Relaxed structures from a DFT study of these cases:
- Re (P63/mmc)
- pseudomorphic Re on Pd(100)

They can include metastable forms and reference structures, such as a clean host or a free molecule. Learned potentials proposed many of the starting structures, and made any amorphous part.

Whole layers (Pd9Re, net moment 3 μB), relaxed in r2SCAN+rVV10 with the first 2 atoms held:
10
Lattice="2.7509 0 0 0 2.7509 0 0 0 37.6" pbc="T T F"
Pd 0 0 2
Pd 1.375 1.375 3.945
Pd 0 0 5.886
Pd 1.375 1.375 7.841
Pd 0 0 9.794
Pd 1.375 1.375 11.739
Pd 0 0 13.684
Pd 1.375 1.375 15.648
Pd 0 0 17.676
Re 1.375 1.375 19.488

Whole layers (Pd9Re), relaxed in PBEsol with the first 2 atoms held:
10
Lattice="2.7403 0 0 0 2.7403 0 0 0 37.4549" pbc="T T F"
Pd 0 0 1.992
Pd 1.37 1.37 3.93
Pd 0 0 5.862
Pd 1.37 1.37 7.796
Pd 0 0 9.73
Pd 1.37 1.37 11.665
Pd 0 0 13.605
Pd 1.37 1.37 15.558
Pd 0 0 17.571
Re 1.37 1.37 19.38

Whole layers (Pd9Re), relaxed in rev-vdW-DF2 with the first 2 atoms held:
10
Lattice="2.769 0 0 0 2.769 0 0 0 37.8474" pbc="T T F"
Pd 0 0 2.013
Pd 1.385 1.385 3.971
Pd 0 0 5.923
Pd 1.385 1.385 7.878
Pd 0 0 9.832
Pd 1.385 1.385 11.787
Pd 0 0 13.747
Pd 1.384 1.384 15.722
Pd 0 0 17.755
Re 1.384 1.384 19.573

Whole layers (Pd9Re, net moment 1.9 μB), relaxed in RPBE with the first 2 atoms held:
10
Lattice="2.8144 0 0 0 2.8144 0 0 0 38.4671" pbc="T T F"
Pd 0 0 2.046
Pd 1.407 1.407 4.036
Pd 0 0 6.019
Pd 1.407 1.407 8.012
Pd 0 0 10.002
Pd 1.407 1.407 11.992
Pd 0 0 13.984
Pd 1.407 1.407 15.991
Pd 0 0 18.071
Re 1.407 1.407 19.88

Whole layers (Pd9Re2, net moment 2.9 μB), relaxed in r2SCAN+rVV10 with the first 2 atoms held:
11
Lattice="2.7509 0 0 0 2.7509 0 0 0 37.6" pbc="T T F"
Pd 0 0 2
Pd 1.375 1.375 3.945
Pd 0.001 0.001 5.886
Pd 1.379 1.379 7.839
Pd 0.004 0.004 9.793
Pd 1.381 1.381 11.74
Pd 0.007 0.007 13.685
Pd 1.383 1.383 15.65
Pd 0.008 0.008 17.639
Re 1.384 1.384 19.591
Re 0.009 0.009 21.32

Whole layers (Pd9Re2), relaxed in PBEsol with the first 2 atoms held:
11
Lattice="2.7403 0 0 0 2.7403 0 0 0 37.4549" pbc="T T F"
Pd 0 0 1.992
Pd 1.37 1.37 3.93
Pd 0.002 0.002 5.862
Pd 1.374 1.374 7.797
Pd 0.005 0.005 9.733
Pd 1.377 1.377 11.669
Pd 0.007 0.007 13.609
Pd 1.377 1.377 15.564
Pd 0.007 0.007 17.545
Re 1.376 1.376 19.49
Re 0.006 0.006 21.227

Whole layers (Pd9Re2), relaxed in rev-vdW-DF2 with the first 2 atoms held:
11
Lattice="2.769 0 0 0 2.769 0 0 0 37.8474" pbc="T T F"
Pd 0 0 2.013
Pd 1.385 1.385 3.971
Pd 0 0 5.923
Pd 1.385 1.385 7.88
Pd 0 0 9.836
Pd 1.385 1.385 11.793
Pd 0 0 13.754
Pd 1.384 1.384 15.731
Pd 0 0 17.73
Re 1.384 1.384 19.693
Re 2.769 2.769 21.423

Whole layers (Pd9Re2, net moment 1.9 μB), relaxed in RPBE with the first 2 atoms held:
11
Lattice="2.8144 0 0 0 2.8144 0 0 0 38.4671" pbc="T T F"
Pd 0 0 2.046
Pd 1.407 1.407 4.036
Pd 0.001 0.001 6.019
Pd 1.408 1.408 8.012
Pd 0.001 0.001 10.004
Pd 1.408 1.408 11.994
Pd 0.001 0.001 13.987
Pd 1.409 1.409 15.996
Pd 0.002 0.002 18.029
Re 1.409 1.409 20.015
Re 0.001 0.001 21.721

Whole layers (Pd9Re3, net moment 2.9 μB), relaxed in r2SCAN+rVV10 with the first 2 atoms held:
12
Lattice="2.7509 0 0 0 2.7509 0 0 0 37.6" pbc="T T F"
Pd 0 0 2
Pd 1.375 1.375 3.945
Pd 0.001 0.001 5.887
Pd 1.377 1.377 7.843
Pd 0.002 0.002 9.797
Pd 1.378 1.378 11.745
Pd 0.003 0.003 13.692
Pd 1.379 1.379 15.658
Pd 0.004 0.004 17.663
Re 1.38 1.38 19.555
Re 0.005 0.005 21.482
Re 1.38 1.38 23.307

Whole layers (Pd9Re3), relaxed in PBEsol with the first 2 atoms held:
12
Lattice="2.7403 0 0 0 2.7403 0 0 0 37.4549" pbc="T T F"
Pd 0 0 1.992
Pd 1.37 1.37 3.93
Pd 0 0 5.862
Pd 1.371 1.371 7.799
Pd 0.001 0.001 9.734
Pd 1.371 1.371 11.671
Pd 0.001 0.001 13.612
Pd 1.371 1.371 15.569
Pd 0.001 0.001 17.567
Re 1.371 1.371 19.456
Re 0.001 0.001 21.384
Re 1.371 1.371 23.214

Whole layers (Pd9Re3), relaxed in rev-vdW-DF2 with the first 2 atoms held:
12
Lattice="2.769 0 0 0 2.769 0 0 0 37.8474" pbc="T T F"
Pd 0 0 2.013
Pd 1.385 1.385 3.971
Pd 0 0 5.923
Pd 1.385 1.385 7.88
Pd 0 0 9.835
Pd 1.385 1.385 11.792
Pd 0 0 13.753
Pd 1.384 1.384 15.731
Pd 2.769 2.769 17.748
Re 1.384 1.384 19.649
Re 2.769 2.769 21.578
Re 1.384 1.384 23.409

Whole layers (Pd9Re3, net moment 1.8 μB), relaxed in RPBE with the first 2 atoms held:
12
Lattice="2.8144 0 0 0 2.8144 0 0 0 38.4671" pbc="T T F"
Pd 0 0 2.046
Pd 1.407 1.407 4.036
Pd 0.002 0.002 6.019
Pd 1.41 1.41 8.013
Pd 0.005 0.005 10.005
Pd 1.413 1.413 11.996
Pd 0.007 0.007 13.99
Pd 1.415 1.415 16.001
Pd 0.009 0.009 18.054
Re 1.416 1.416 19.962
Re 0.009 0.009 21.896
Re 1.416 1.416 23.707

Whole layers (Pd9Re, net moment 2.4 μB), relaxed in r2SCAN+rVV10 with the first 2 atoms held:
10
Lattice="2.7509 0 0 0 2.7509 0 0 0 37.6" pbc="T T F"
Pd 0 0 2
Pd 1.375 1.375 3.945
Pd 0 0 5.889
Pd 1.375 1.375 7.845
Pd 0 0 9.791
Pd 1.375 1.375 11.742
Pd 0 0 13.709
Pd 1.375 1.375 15.715
Re 0 0 17.575
Pd 1.375 1.375 19.405

Whole layers (Pd9Re), relaxed in PBEsol with the first 2 atoms held:
10
Lattice="2.7403 0 0 0 2.7403 0 0 0 37.4549" pbc="T T F"
Pd 0 0 1.992
Pd 1.37 1.37 3.93
Pd 0 0 5.86
Pd 1.37 1.37 7.794
Pd 0 0 9.726
Pd 1.37 1.37 11.669
Pd 0 0 13.624
Pd 1.37 1.37 15.623
Re 0 0 17.48
Pd 1.37 1.37 19.303

Whole layers (Pd9Re), relaxed in rev-vdW-DF2 with the first 2 atoms held:
10
Lattice="2.769 0 0 0 2.769 0 0 0 37.8474" pbc="T T F"
Pd 0 0 2.013
Pd 1.385 1.385 3.971
Pd 0 0 5.923
Pd 1.385 1.385 7.879
Pd 0 0 9.831
Pd 1.385 1.385 11.794
Pd 0 0 13.77
Pd 1.385 1.385 15.787
Re 0 0 17.651
Pd 1.385 1.385 19.486

Whole layers (Pd9Re, net moment 1.3 μB), relaxed in RPBE with the first 2 atoms held:
10
Lattice="2.8144 0 0 0 2.8144 0 0 0 38.4671" pbc="T T F"
Pd 0 0 2.046
Pd 1.407 1.407 4.036
Pd 0 0 6.018
Pd 1.407 1.407 8.009
Pd 0 0 9.995
Pd 1.407 1.407 11.993
Pd 0 0 14.003
Pd 1.407 1.407 16.058
Re 0 0 17.925
Pd 1.407 1.407 19.764
